Relaxed structures: amorphous Si69La21Al10 oxynitride with 50% N

A learned potential made each cell by melting and quenching, and DFT then relaxed it at 0 K.

A cell of the glass, with its volume free (Al4La9N31O31Si29), relaxed in r2SCAN+rVV10:
104
Lattice="11.2707 0 0 0 11.2707 0 0 0 11.2707" pbc="T T T"
La 6.198 0.582 0.129
N 3.648 5.677 0.12
Si 5.314 6.293 0.052
N 5.388 8.008 0.134
Si 7.007 8.691 0.391
Si 2.865 0.163 0.64
O 8.658 0.64 0.685
N 8.079 7.428 0.883
Si 0.242 5.505 1.118
Al 9.818 8.148 1.108
N 3.914 1.3 1.349
O 6.07 5.593 1.322
N 7.051 10.035 1.422
O 1.729 10.717 1.49
La 10.377 2.103 1.597
N 10.381 4.399 1.768
O 1.681 5.09 1.819
Si 3.318 5.286 1.791
N 9.922 9.791 1.878
Si 8.526 10.709 1.903
N 10.807 6.853 2.027
O 3.81 3.733 2.12
Si 7.199 6.555 2.056
O 1.526 2.46 2.507
Si 3.223 2.232 2.574
Si 9.811 5.578 2.886
N 3.589 6.414 2.922
O 6.231 7.601 2.862
N 8.127 5.686 3.169
La 0.632 9.688 3.196
O 8.636 0.432 3.282
Si 4.94 7.039 3.683
N 11.218 0.89 3.943
Si 1.256 1.956 4.12
N 3.016 1.648 4.228
La 1.473 5.694 4.194
O 10.399 5.368 4.409
Si 9.705 0.419 4.546
N 5.658 5.807 4.641
O 1.592 7.912 4.584
O 4.368 8.28 4.551
Si 7.371 5.585 4.769
O 2.63 10.136 4.814
O 0.938 3.22 5.128
Si 2.931 8.588 5.218
O 9.796 10.182 5.206
Al 3.347 0.288 5.471
O 7.929 6.944 5.513
N 7.717 4.159 5.643
O 9.144 1.451 5.713
Si 4.694 5.204 5.9
N 2.971 5.532 6.031
N 4.98 3.55 6.119
La 10.026 3.888 6.196
O 1.94 0.816 6.529
Si 6.576 3.392 6.666
N 4.526 11.025 6.849
O 6.829 1.656 6.949
La 2.829 3.082 6.92
Si 7.962 7.77 6.904
N 3.111 8.3 6.896
Si 9.894 9.778 6.857
O 6.898 8.95 7.129
O 0.235 10.047 7.129
Si 8.5 1.153 7.25
N 9.532 8.213 7.339
N 4.928 6.146 7.394
Si 3.266 6.62 7.379
Si 1.304 11.108 7.666
Si 3.796 9.66 7.76
N 9.008 10.937 7.768
Si 5.419 0.831 7.91
O 9.121 2.405 8.08
O 7.55 6.625 8.075
N 6.692 4.048 8.232
N 10.848 4.65 8.405
Si 6.203 5.699 8.351
O 4.41 2.004 8.459
O 2.468 10.349 8.472
O 0.545 0.796 8.729
Al 6.532 9.624 8.704
N 2.342 6.048 8.769
N 4.765 9.029 8.984
N 6.359 0.141 9.09
Si 1.05 4.843 9.189
N 1.859 3.314 9.305
Al 9.823 3.352 9.463
La 9.529 6.638 9.496
Si 1.007 1.921 9.866
Si 7.079 4.079 9.956
N 6.014 5.529 10.021
O 7.542 9.166 10.136
La 9.753 10.626 10.095
N 8.656 4.438 10.278
Si 2.401 6.516 10.44
Si 4.174 8.886 10.544
N 10.809 2.222 10.584
La 3.983 3.126 10.599
O 2.185 1.136 10.726
O 2.729 8.088 10.659
O 10.313 8.486 10.691
O 6.305 2.89 10.784
N 0.828 5.778 10.751
O 3.933 10.376 11.212

A cell of the glass, with its volume free (Al4La9N31O31Si29), relaxed in r2SCAN+rVV10:
104
Lattice="11.1923 0 0 0 11.1923 0 0 0 11.1923" pbc="T T T"
O 10.121 0.184 0.005
Si 0.372 10.681 0.007
N 6.193 6.755 0.113
O 0.293 9.071 0.054
Al 1.217 4.13 0.203
N 4.434 2.194 0.436
O 1.083 2.434 0.666
Al 10.112 8.357 0.907
N 4.541 4.906 1.019
N 6.904 3.957 1.1
O 1.236 11.185 1.35
Si 8.502 3.334 1.422
O 1.596 5.11 1.541
O 10.801 6.932 1.53
La 7.115 10.649 1.683
La 4.514 7.215 1.858
Si 1.217 1.546 2.01
Si 4.34 1.673 2.086
N 8.411 1.837 2.166
O 9.599 9.413 2.247
O 4.872 0.159 2.333
Si 5.605 4.302 2.26
O 9.302 4.489 2.262
Si 0.843 6.298 2.363
O 2.099 7.365 2.678
N 2.757 1.756 2.771
N 5.286 2.822 3.001
O 6.144 8.635 3.043
N 5.758 5.694 3.139
N 0.036 1.531 3.239
La 2.573 10.016 3.257
Si 9.479 1.521 3.385
Si 9.903 4.75 3.771
N 0.156 5.612 3.809
Si 9.664 9.598 3.866
N 8.875 11.173 4.068
O 0.037 9.538 4.421
Si 2.763 2.048 4.53
N 9.8 3.106 4.537
Si 6.825 8.625 4.535
N 8.622 8.427 4.604
Si 5.672 2.683 4.666
O 8.785 5.503 4.745
Si 0.215 2.472 4.751
Si 5.707 5.74 4.791
N 1.675 3.288 4.911
N 2.337 0.482 5.067
Si 7.553 0.139 5.245
N 6.884 1.683 5.199
O 6.153 4.17 5.242
N 2.653 8.948 5.177
O 4.225 2.244 5.272
N 6.423 10.069 5.336
La 1.937 5.772 5.436
O 4.261 6.123 5.408
N 6.666 7.068 5.416
Si 8.408 6.932 5.451
Si 1.076 9.088 5.703
O 0.028 1.505 6.108
Si 1.373 0.631 6.451
O 8.511 0.329 6.588
La 8.284 3.082 6.563
N 0.487 7.791 6.584
La 4.278 10.599 6.576
O 0.944 10.299 6.888
N 9.002 6.893 7.057
O 7.128 5.038 7.529
Si 10.298 7.887 7.525
O 2.373 1.16 7.601
O 3.821 4.907 7.702
La 5.105 6.784 7.753
O 3.862 8.828 7.944
O 1.312 5.07 7.956
Si 8.879 10.969 8.047
Si 8.413 5.705 8.198
N 9.661 9.362 8.23
N 9.717 4.52 8.291
O 9.4 1.141 8.759
Si 11.152 5.386 8.79
Si 2.746 5.101 8.855
O 10.884 7.026 8.861
La 1.792 8.631 8.932
N 7.49 10.38 8.884
O 4.976 0.363 8.993
O 7.263 7.72 8.986
Si 8.326 8.988 9.317
O 2.906 6.619 9.433
La 2.916 1.334 9.726
O 1.373 10.879 9.929
Si 6.238 11.011 9.895
N 5.546 3.978 10.005
N 8.323 5.661 9.987
N 2.659 3.945 10.139
Si 9.515 4.397 10.127
N 11.129 4.838 10.368
Al 8.996 1.323 10.484
Si 7.616 7.108 10.556
N 7.151 1.024 10.757
N 8.654 8.413 10.918
Al 6.245 2.537 11.005
N 9.064 3.077 11.008
Si 4.108 3.8 10.999
O 5.842 9.935 11.046
Si 6.103 5.099 11.173

A cell of the glass, with its volume free (Al4La8N30O29Si28), relaxed in r2SCAN+rVV10:
99
Lattice="10.8249 0 0 0 10.8249 0 0 0 10.8249" pbc="T T T"
O 4.204 5.075 0.057
Si 5.036 6.465 0.119
O 9.996 9.309 0.062
Si 7.596 3.02 0.197
Si 10.257 7.736 0.155
Si 2.649 0.205 0.342
O 0.307 3.298 0.349
N 7.016 10.374 0.346
N 8.634 1.736 0.794
N 8.43 4.324 0.807
O 6.281 2.275 0.924
O 9.012 7.01 0.91
N 0.885 7.282 0.898
Si 7.819 5.903 0.963
O 1.962 9.753 1.043
La 1.827 5.137 1.127
Si 7.183 0.873 1.413
N 2.989 1.467 1.399
Al 9.783 3.108 1.411
O 4.797 7.08 1.618
Si 1.509 8.483 1.973
La 6.611 8.773 2.173
N 7.402 6.128 2.631
N 6.536 0.384 2.905
O 9.563 0.171 2.971
Si 3.258 1.685 3.019
N 2.638 7.776 2.997
O 10.371 2.977 3.147
Si 3.976 6.801 3.06
O 0.403 8.937 3.157
N 3.365 5.246 3.336
N 4.761 2.532 3.356
N 8.549 8.452 3.382
O 10.21 6.158 3.604
Si 8.74 6.79 3.628
Si 9.783 9.55 3.647
O 3.236 0.215 3.779
N 2.321 2.886 3.842
Si 6.106 1.617 4.028
Al 9.451 1.563 3.966
Si 6.536 5.937 4.104
N 5.321 7.205 4.12
Si 3.996 3.878 4.193
Si 0.773 2.959 4.471
N 7.741 2.024 4.618
N 5.813 4.545 4.66
La 1.231 6.831 4.744
O 7.868 6.339 5.012
Si 3.906 0.004 5.228
N 10.779 1.707 5.274
O 9.673 9.778 5.285
O 4.52 9.367 5.355
N 5.243 1.075 5.551
O 0.7 4.257 5.606
Si 4.919 7.815 5.693
N 4.001 3.578 6.036
Si 8.186 2.508 6.185
O 9.063 3.859 6.301
Si 5.64 4.236 6.276
N 1.452 8.876 6.279
La 7.287 10.241 6.28
N 3.655 7.019 6.448
N 2.954 0.638 6.542
O 6.303 8.032 6.532
Si 4.098 1.953 6.714
Al 10.342 9.143 6.788
Si 10.542 1.289 6.941
O 6.719 2.967 6.916
O 10.135 7.33 6.856
Si 10.561 3.928 6.972
N 8.817 1.259 7.116
Si 2.459 7.883 7.279
Si 1.92 10.264 7.275
O 5.844 5.306 7.458
N 0.3 10.687 7.671
O 8.677 9.207 7.806
N 0.315 2.619 7.905
O 10.312 5.082 8.067
Si 0.019 6.601 8.138
N 1.658 6.635 8.09
La 7.571 7.009 8.129
La 3.471 5.125 8.192
N 4.591 2.432 8.291
N 2.903 9.211 8.292
Si 6.264 2.219 8.415
N 6.651 0.634 8.7
O 5.725 9.038 9.059
O 10.04 7.138 9.443
Si 4.087 8.983 9.439
O 7.003 3.231 9.498
La 9.166 0.045 9.574
Al 1.052 2.628 9.659
O 2.301 3.856 9.767
O 4.062 7.403 9.946
Si 5.931 10.484 9.891
O 1.795 1.013 9.991
N 4.19 10.412 10.427
N 6.674 6.435 10.615
La 4.202 2.711 10.705

A cell of the glass, with its volume free (Al4La9N29O30Si27), relaxed in r2SCAN+rVV10:
99
Lattice="10.8738 0 0 0 10.8738 0 0 0 10.8738" pbc="T T T"
Si 0.635 3.357 0.029
La 0.524 6.632 0.229
O 8.89 6.942 0.184
La 6.844 0.121 0.42
N 5.007 4.322 0.424
N 2.137 4.215 0.679
O 6.924 8.416 0.816
N 0.355 0.173 0.937
Si 10.095 9.827 1.155
O 6.315 2.259 1.315
O 10.827 8.434 1.539
N 0.366 2.775 1.596
La 3.811 2.255 1.778
O 8.758 2.113 2.037
Si 5.552 4.916 2.144
Al 10.32 1.327 2.264
Si 1.299 3.94 2.326
N 7.227 4.56 2.284
Si 6.375 8.027 2.33
Si 7.403 2.867 2.396
N 5.384 6.611 2.387
N 0.572 5.407 2.623
N 4.927 8.958 2.622
N 9.497 10.392 2.639
N 2.445 7.543 2.803
N 6.755 10.788 2.922
N 4.423 4.161 3.159
Si 4.075 7.556 3.151
La 9.09 5.723 3.314
N 7.751 8.2 3.449
O 4.149 0.678 3.481
Si 8.108 10.044 3.507
Si 5.247 10.363 3.474
Si 1.478 6.427 3.645
La 0.93 9.421 3.621
N 2.096 3.193 3.723
O 0.333 1.109 3.872
O 6.913 2.44 3.907
N 0.206 7.288 4.375
Si 3.369 4.213 4.481
O 2.441 5.584 4.718
Si 1.243 2.103 4.762
O 4.228 7.521 4.843
N 9.015 3.93 4.977
O 5.156 9.908 5.104
Si 7.589 3.055 5.247
Si 7.981 8.249 5.205
N 8.304 9.967 5.252
O 2.287 1.298 5.709
O 6.538 4.175 5.829
O 6.602 7.808 5.909
Si 5.099 8.421 5.881
O 0.403 2.95 5.96
Si 10.779 7.082 6.026
La 4.707 1.201 6.074
N 3.883 3.725 6.08
N 9.065 7.342 6.104
N 7.5 1.692 6.35
Si 9.982 4.004 6.357
Si 7.886 0.064 6.616
O 10.845 5.442 6.557
N 1.066 8.058 6.822
Si 5.323 4.236 6.907
O 6.505 10.36 7.329
N 4.614 8.5 7.48
O 5.246 5.66 7.662
La 1.977 2.649 7.783
N 9.207 3.457 7.826
La 3.041 6.64 7.772
Al 8.564 7.406 7.889
O 8.956 10.848 7.879
O 3.611 0.962 8.134
Al 7.591 2.477 8.072
O 5.845 3.154 8.066
Si 0.712 8.621 8.377
Si 5.834 9.26 8.436
O 8.482 5.859 8.614
N 9.918 8.341 8.662
N 7.216 8.253 9.008
Si 9.712 9.984 9.029
N 0.541 10.333 9.036
O 3.013 4.202 9.082
Si 9.065 4.46 9.232
O 1.661 7.784 9.392
Si 4.104 0.461 9.613
O 7.29 1.651 9.603
N 5.21 10.101 9.735
La 6.201 6.046 9.803
O 0.998 2.023 9.935
O 7.607 4.079 10.02
N 10.506 4.471 10.142
O 3.76 6.341 10.158
Si 1.159 0.38 10.357
O 4.72 1.756 10.42
Al 6.182 2.919 10.42
Si 8.15 8.254 10.53
O 2.763 0.191 10.554
Si 3.473 4.785 10.561
N 8.997 9.8 10.65

A cell of the glass, with its volume free (Al4La8N30O29Si28), relaxed in r2SCAN+rVV10:
99
Lattice="10.7105 0 0 0 10.7105 0 0 0 10.7105" pbc="T T T"
Si 2.92 9.771 0.029
Si 2.05 1.958 0.188
O 7.266 9.504 0.323
Si 5.928 10.371 0.367
O 10.229 4.495 0.601
N 3.713 1.809 0.692
Si 8.735 5.247 0.665
O 9.906 0.007 0.938
La 4.389 7.242 0.901
N 6.011 5.404 1.376
La 8.989 8.555 1.385
La 9.318 2.217 1.491
Al 0.878 10.67 1.497
N 1.147 1.933 1.698
O 5.455 0.303 1.894
N 2.816 10.034 1.943
Si 3.882 0.737 2.067
N 8.512 5.647 2.322
O 0.565 9.062 2.351
Si 6.836 6.173 2.66
O 7.412 2.05 2.922
N 6.834 7.842 2.882
N 2.683 7.189 3.037
Si 1.823 2.633 3.12
O 2.134 4.304 3.101
Si 2.022 8.833 3.131
O 7.788 10.234 3.142
La 5.573 3.39 3.214
N 3.416 1.866 3.328
N 10.016 3.69 3.507
Si 9.494 5.24 3.692
Si 1.878 5.824 3.693
O 0.225 6.169 3.831
Si 8.021 0.926 3.9
O 9.622 1.162 3.926
N 5.925 5.596 4
Si 7.233 8.963 4.065
N 1.199 1.98 4.581
Si 10.31 2.526 4.647
N 1.917 9.321 4.735
O 5.198 1.424 4.909
O 8.462 5.757 4.888
N 5.923 9.445 5.048
Si 3.605 1.891 5.075
La 4.578 7.491 5.052
O 8.569 8.848 5.059
Si 6.91 5.204 5.347
O 2.442 5.764 5.333
N 6.938 3.54 5.362
Al 1.392 0.239 5.498
O 3.649 3.495 5.51
N 7.667 0.863 5.614
Si 5.986 0.256 5.747
La 0.167 7.856 5.864
N 9.611 2.925 6.188
N 2.952 0.938 6.265
Si 7.887 2.579 6.308
O 10.583 10.55 6.427
Si 2.752 4.513 6.452
Al 8.806 10.014 6.481
N 6.24 6.057 6.653
O 10.162 5.775 6.772
O 1.309 3.909 6.882
Si 10.411 4.207 7.055
N 5.535 0.436 7.371
O 9.289 8.553 7.492
O 4.31 7.497 7.556
Si 3.838 0.639 7.658
N 3.569 4.986 7.906
Si 5.077 6.031 7.918
O 1.43 7.921 7.928
N 7.47 2.503 7.999
O 8.052 10.618 8.084
La 8.255 6.691 8.246
O 3.083 10.072 8.235
Si 6.813 0.92 8.432
Al 3.107 8.399 8.407
N 9.814 4.106 8.676
O 3.829 1.84 8.77
La 10.301 10.465 9.109
Si 8.517 3.098 9.222
N 5.952 6.08 9.355
Si 2.693 4.856 9.467
N 1.173 5.785 9.481
Si 1.068 7.482 9.52
O 9.322 1.85 9.872
N 1.728 3.38 9.939
Si 0.32 4.391 9.875
N 6.179 1.052 10.036
O 10.484 8.283 10.044
Si 4.78 2.057 10.083
O 5.219 3.582 10.09
N 2.475 8.183 10.204
N 1.692 0.282 10.439
N 7.778 4.063 10.511
Si 6.161 4.838 10.487
O 8.642 6.619 10.571
N 4.574 9.536 10.558
O 3.519 5.431 10.688

A cell of the glass, with its volume free (Al4La9N29O30Si27), relaxed in r2SCAN+rVV10:
99
Lattice="10.6598 0 0 0 10.6598 0 0 0 10.6598" pbc="T T T"
O 7.396 1.606 0.001
La 5.836 3.731 0.01
La 9.738 1.212 0.161
La 1.683 3.913 0.432
Al 10.274 8.647 0.623
N 4.685 5.911 0.949
La 6.675 7.573 1.004
O 9.124 7.515 1.276
N 3.12 10.521 1.257
Si 4.755 0.04 1.394
N 9.824 4.862 1.455
O 0.373 9.939 1.532
N 5.372 1.603 1.895
O 8.258 0.411 2.141
N 10.625 2.348 2.124
O 5.595 9.521 2.186
Si 1.873 10.017 2.229
N 7.728 3.12 2.348
Si 7.115 1.528 2.434
Si 9.526 6.319 2.365
N 2.664 2.806 2.497
Si 9.419 3.503 2.465
Si 4.245 5.839 2.568
Si 4.302 2.644 2.842
N 5.011 4.253 3.041
N 7.851 5.991 2.978
O 2.213 8.65 3.038
N 2.65 5.851 3.082
Si 1.265 2.098 3.221
O 5.023 7.252 3.162
N 0.017 7.079 3.309
O 1.539 0.44 3.457
Al 6.885 4.366 3.508
Si 1.683 7.158 3.553
Si 5.538 8.759 3.639
O 6.811 1.129 4.04
O 9.5 4.024 4.016
N 7.177 8.464 4.073
La 9.104 10.069 4.184
Si 7.832 6.954 4.349
O 4.286 1.871 4.354
N 4.855 9.839 4.736
N 0.984 2.596 4.836
Si 5.452 0.791 4.906
La 2.952 4.133 5.024
Si 10.534 3.807 5.258
N 6.88 4.317 5.336
O 0.784 5.159 5.309
O 2.218 7.425 5.251
O 0.172 9.374 5.724
La 2.457 10.355 5.747
N 8.439 6.667 5.83
N 5.096 6.422 5.926
O 7.881 10.334 6.022
Si 8.155 5.032 6.314
Al 1.141 6.41 6.42
Si 3.614 7.069 6.386
N 5.628 1.198 6.529
Si 5.728 4.905 6.512
La 6.358 8.492 6.625
N 9.536 4.021 6.658
N 2.75 5.792 7.045
Al 7.336 0.905 7.096
O 3.817 8.541 7.07
N 4.469 3.856 7.183
Si 0.147 9.01 7.32
N 2.986 1.424 7.471
Si 4.585 2.114 7.569
N 7.059 5.189 7.635
O 0.122 1.871 7.736
N 0.495 7.398 7.74
O 8.23 2.077 7.917
O 9.376 9.424 7.944
O 1.335 9.953 7.895
Si 9.566 2.966 8.033
O 1.756 3.745 8.193
Si 1.652 2.095 8.302
Si 3.138 4.686 8.343
O 7.161 10.45 8.656
Si 6.948 6.171 8.981
N 7.29 7.834 8.963
Si 8.247 9.169 9.038
N 5.298 1.866 9.076
O 5.266 6.09 9.173
Si 1.004 6.923 9.309
La 3.032 10.033 9.472
N 2.494 6.065 9.595
Si 6.346 0.818 9.747
N 9.722 3.476 9.669
O 3.69 3.915 9.755
O 1.565 1.657 9.891
O 10.456 5.996 9.891
Si 4.022 6.613 10.213
O 4.177 8.199 10.266
O 0.98 8.266 10.259
Si 9.299 4.937 10.422
N 7.669 5.472 10.355
O 8.957 9.544 10.444
O 5.497 10.374 10.605
